Relaxed structures: P-43m Cu3NbS4(110) on P63mc GaN(10-10)

2 cells of Cu3NbS4(110) on 5 of GaN(10-10), with [001] along [0001]; the film is strained by +3.3% and −4.9% in the plane and −0.2% along its normal. The learned potential PET-MAD placed the film on the substrate, for up to three pairs of terminations. DFT then relaxed up to 6 Å on each side of the interface, with the rest of the substrate held and the rest of the film rigid, and the same atoms of each slab alone.

The interface (30 Cu, 70 Ga, 70 N, 10 Nb and 40 S atoms), relaxed in r2SCAN+rVV10:
220
Lattice="0 5.1828 0 -15.9118 0 0 0 0 51.84" pbc="T T F"
N -12.729 3.224 6.682
N -9.547 3.224 6.682
N -6.364 3.224 6.682
N -3.182 3.224 6.682
N 0 3.224 6.682
Ga -12.731 5.015 6.946
Ga -9.548 5.015 6.946
Ga -6.366 5.015 6.946
Ga -3.183 5.015 6.946
Ga -0.001 5.015 6.946
Ga -14.319 2.605 7.487
Ga -11.137 2.605 7.487
Ga -7.954 2.605 7.487
Ga -4.772 2.605 7.487
Ga -1.59 2.605 7.487
N -14.321 0.658 7.561
N -11.139 0.658 7.561
N -7.957 0.658 7.561
N -4.774 0.658 7.561
N -1.592 0.658 7.561
N -14.32 3.223 9.407
N -11.137 3.223 9.407
N -7.955 3.223 9.407
N -4.773 3.223 9.407
N -1.59 3.223 9.407
Ga -14.322 5.163 9.461
Ga -11.139 5.163 9.461
Ga -7.957 5.163 9.461
Ga -4.774 5.163 9.461
Ga -1.592 5.163 9.461
N -12.731 0.646 10.325
N -9.549 0.646 10.325
N -6.367 0.646 10.325
N -3.184 0.646 10.325
N -0.002 0.646 10.325
Ga -12.728 2.606 10.315
Ga -9.546 2.606 10.315
Ga -6.364 2.606 10.315
Ga -3.181 2.606 10.315
Ga 0.001 2.606 10.315
Ga -12.729 0 12.163
Ga -9.547 0 12.163
Ga -6.365 0 12.163
Ga -3.182 0 12.163
Ga 0 0 12.163
N -12.729 3.23 12.163
N -9.547 3.23 12.163
N -6.365 3.23 12.163
N -3.182 3.23 12.163
N 0 3.23 12.163
N -14.321 0.639 13.082
N -11.138 0.639 13.082
N -7.956 0.639 13.082
N -4.774 0.639 13.082
N -1.591 0.639 13.082
Ga -14.321 2.591 13.082
Ga -11.138 2.591 13.082
Ga -7.956 2.591 13.082
Ga -4.774 2.591 13.082
Ga -1.591 2.591 13.082
Ga -14.321 0 14.919
Ga -11.138 0 14.919
Ga -7.956 0 14.919
Ga -4.774 0 14.919
Ga -1.591 0 14.919
N -14.321 3.23 14.919
N -11.138 3.23 14.919
N -7.956 3.23 14.919
N -4.774 3.23 14.919
N -1.591 3.23 14.919
N -12.729 0.639 15.838
N -9.547 0.639 15.838
N -6.365 0.639 15.838
N -3.182 0.639 15.838
N 0 0.639 15.838
Ga -12.729 2.591 15.838
Ga -9.547 2.591 15.838
Ga -6.365 2.591 15.838
Ga -3.182 2.591 15.838
Ga 0 2.591 15.838
Ga -12.729 0 17.675
Ga -9.547 0 17.675
Ga -6.365 0 17.675
Ga -3.182 0 17.675
Ga 0 0 17.675
N -12.729 3.23 17.675
N -9.547 3.23 17.675
N -6.365 3.23 17.675
N -3.182 3.23 17.675
N 0 3.23 17.675
N -14.321 0.639 18.594
N -11.138 0.639 18.594
N -7.956 0.639 18.594
N -4.774 0.639 18.594
N -1.591 0.639 18.594
Ga -14.321 2.591 18.594
Ga -11.138 2.591 18.594
Ga -7.956 2.591 18.594
Ga -4.774 2.591 18.594
Ga -1.591 2.591 18.594
Ga -11.141 0.01 20.431
Ga -7.944 0.013 20.44
Ga -4.786 0.013 20.439
Ga -1.581 0.003 20.432
N -14.339 3.239 20.431
N -11.133 3.241 20.422
N -7.956 3.236 20.448
N -4.783 3.241 20.424
N -1.572 3.234 20.426
Ga -14.331 0.014 20.45
N -12.726 0.645 21.334
N -9.551 0.643 21.328
N -3.17 0.641 21.308
Ga -12.731 2.585 21.287
Ga -9.556 2.584 21.322
Ga -6.355 2.582 21.342
Ga -3.183 2.579 21.276
Ga 0 2.579 21.344
N -6.367 0.64 21.356
N -0.015 0.633 21.388
N -3.167 3.25 23.095
N -12.74 3.268 23.101
Ga -12.756 0.027 23.222
Ga -9.512 0.032 23.199
Ga -3.225 0.017 23.17
N -9.565 3.264 23.224
N -6.354 3.268 23.232
Ga -15.899 0.021 23.305
Ga -6.35 0.04 23.3
N -0.004 3.246 23.27
Ga -14.276 2.483 23.94
Ga -7.95 2.463 23.859
Ga -1.633 2.487 23.902
N -11.122 0.674 24.025
N -4.749 0.671 24.038
Ga -4.741 2.513 23.982
Ga -11.187 2.565 23.982
N -1.629 0.628 24.143
N -14.311 0.661 24.072
N -7.968 0.659 24.078
Cu -10.744 0.393 25.839
Cu -2.277 5.166 25.86
S -3.735 3.286 26.045
S -12.447 3.114 26.057
S -6.038 0.827 27.848
Nb -4.171 4.703 27.844
S -10.346 0.737 27.933
Nb -12.282 4.58 27.856
S -14.148 0.685 27.973
S -2.233 0.811 27.957
Cu -4.123 2.105 28.009
Cu -12.286 1.99 28.057
S -8.191 3.403 29.809
S -0.252 3.378 29.828
S -4.226 3.468 29.818
Cu -10.227 4.593 29.832
Cu -6.202 4.739 29.767
Cu -2.24 4.654 29.833
S -12.192 3.37 29.856
Cu -14.146 4.623 29.864
S -14.234 0.792 31.729
S -10.126 0.799 31.732
S -6.278 0.792 31.729
S -2.17 0.799 31.732
Cu -8.206 2.096 31.734
Cu -0.25 2.096 31.734
Nb -8.201 4.689 31.73
Nb -0.245 4.689 31.73
S -12.175 3.399 33.657
S -8.197 3.4 33.65
S -4.219 3.399 33.657
S -0.242 3.4 33.65
Cu -14.166 4.667 33.654
Cu -10.187 4.661 33.652
Cu -6.21 4.667 33.654
Cu -2.231 4.661 33.652
S -14.104 0.799 35.577
S -10.256 0.792 35.574
S -6.148 0.799 35.577
S -2.3 0.792 35.574
Cu -12.184 2.096 35.579
Cu -4.228 2.096 35.579
Nb -12.179 4.689 35.575
Nb -4.223 4.689 35.575
S -12.175 3.4 37.495
S -8.197 3.399 37.502
S -4.22 3.4 37.495
S -0.241 3.399 37.502
Cu -14.165 4.661 37.497
Cu -10.188 4.667 37.498
Cu -6.209 4.661 37.497
Cu -2.232 4.667 37.498
S -14.234 0.792 39.419
S -10.126 0.799 39.422
S -6.278 0.792 39.419
S -2.17 0.799 39.422
Cu -8.206 2.096 39.424
Cu -0.25 2.096 39.424
Nb -8.201 4.689 39.42
Nb -0.245 4.689 39.42
S -8.201 3.395 41.335
S -0.245 3.395 41.335
Cu -10.219 4.624 41.313
Cu -2.263 4.624 41.313
S -12.207 3.416 41.369
S -4.251 3.416 41.369
Cu -14.172 4.708 41.357
Cu -6.217 4.708 41.357
S -10.196 0.781 43.189
S -2.24 0.781 43.189
Cu -12.106 2.08 43.229
Cu -4.151 2.08 43.229
S -14.045 0.826 43.259
S -6.089 0.826 43.259
Nb -12.201 4.675 43.315
Nb -4.245 4.675 43.315
Cu -10.121 4.442 44.789
Cu -2.165 4.442 44.789
S -11.944 3.285 45.191
S -3.988 3.285 45.191

The strained slab of P-43m Cu3NbS4(110) alone (30 Cu, 10 Nb and 40 S atoms), relaxed in r2SCAN+rVV10:
80
Lattice="0 5.1828 0 -15.9118 0 0 0 0 33.6" pbc="T T F"
S -11.948 3.321 7.192
S -3.992 3.321 7.191
Cu -10.148 4.513 7.551
Cu -2.193 4.513 7.551
S -14.056 0.848 9.113
S -6.1 0.848 9.113
Nb -12.21 4.693 9.074
Nb -4.254 4.693 9.074
S -10.201 0.793 9.193
S -2.245 0.793 9.193
Cu -12.104 2.1 9.15
Cu -4.148 2.1 9.15
S -12.212 3.43 11.025
S -8.207 3.421 11.042
S -4.256 3.43 11.025
S -0.251 3.421 11.042
Cu -14.173 4.734 11.015
Cu -6.217 4.734 11.015
Cu -10.237 4.648 11.069
Cu -2.281 4.648 11.069
S -14.238 0.818 12.955
S -10.13 0.825 12.958
S -6.282 0.818 12.955
S -2.174 0.825 12.958
Cu -8.209 2.123 12.96
Cu -0.254 2.123 12.96
Nb -8.205 4.716 12.956
Nb -0.249 4.716 12.956
S -12.178 3.425 14.883
S -8.201 3.426 14.876
S -4.223 3.425 14.883
S -0.245 3.426 14.876
Cu -14.17 4.694 14.879
Cu -10.191 4.688 14.877
Cu -6.214 4.694 14.879
Cu -2.235 4.688 14.877
S -14.107 0.825 16.803
S -10.26 0.818 16.8
S -6.152 0.825 16.803
S -2.304 0.818 16.8
Cu -12.187 2.123 16.805
Cu -4.231 2.123 16.805
Nb -12.183 4.716 16.801
Nb -4.227 4.716 16.801
S -12.179 3.426 18.721
S -8.201 3.425 18.728
S -4.223 3.426 18.721
S -0.245 3.425 18.728
Cu -14.169 4.688 18.722
Cu -10.192 4.694 18.724
Cu -6.213 4.688 18.722
Cu -2.236 4.694 18.724
S -14.238 0.818 20.645
S -10.13 0.825 20.648
S -6.282 0.818 20.645
S -2.174 0.825 20.648
Cu -8.209 2.123 20.65
Cu -0.254 2.123 20.65
Nb -8.205 4.716 20.645
Nb -0.249 4.716 20.645
Cu -10.223 4.651 22.538
Cu -2.267 4.651 22.538
S -12.21 3.442 22.595
S -8.205 3.421 22.561
S -4.255 3.442 22.595
S -0.249 3.421 22.561
Cu -14.176 4.734 22.583
Cu -6.22 4.734 22.583
S -10.2 0.807 24.415
S -2.244 0.807 24.415
S -14.049 0.852 24.485
S -6.093 0.852 24.485
Cu -12.11 2.107 24.455
Cu -4.154 2.107 24.455
Nb -12.205 4.701 24.541
Nb -4.249 4.701 24.541
Cu -10.124 4.468 26.015
Cu -2.168 4.468 26.015
S -11.947 3.311 26.417
S -3.991 3.311 26.417
